Relaxed crystal structures

CdReF6 (R-3), relaxed in r2SCAN:
{"group": "R-3", "cell": {"a": 5.209, "c": 14.888}, "sites": [["Cd", "3a", 0, 0, 0], ["Re", "3b", 0, 0, 0.5], ["F", "18f", 0.0073, 0.3075, 0.5776]]}

GaCrF6 (R-3), relaxed in r2SCAN:
{"group": "R-3", "cell": {"a": 4.939, "c": 13.184}, "sites": [["Ga", "3a", 0, 0, 0], ["Cr", "3b", 0, 0, 0.5], ["F", "18f", 0.0447, 0.3353, 0.5839]]}

AlVF6 (R-3), relaxed in r2SCAN:
{"group": "R-3", "cell": {"a": 4.976, "c": 12.976}, "sites": [["Al", "3a", 0, 0, 0], ["V", "3b", 0, 0, 0.5], ["F", "18f", 0.0688, 0.3463, 0.5865]]}

FeAlF6 (R-3), relaxed in r2SCAN:
{"group": "R-3", "cell": {"a": 4.988, "c": 12.963}, "sites": [["Al", "3a", 0, 0, 0], ["Fe", "3b", 0, 0, 0.5], ["F", "18f", 0.0721, 0.346, 0.5862]]}

PdGeF6 (R-3), relaxed in r2SCAN:
{"group": "R-3", "cell": {"a": 5.011, "c": 13.785}, "sites": [["Pd", "3a", 0, 0, 0], ["Ge", "3b", 0, 0, 0.5], ["F", "18f", -0.0011, 0.2935, 0.5754]]}

MnPdF6 (R-3), relaxed in r2SCAN:
{"group": "R-3", "cell": {"a": 4.957, "c": 13.72}, "sites": [["Pd", "3a", 0, 0, 0], ["Mn", "3b", 0, 0, 0.5], ["F", "18f", -0.007, 0.2946, 0.5763]]}
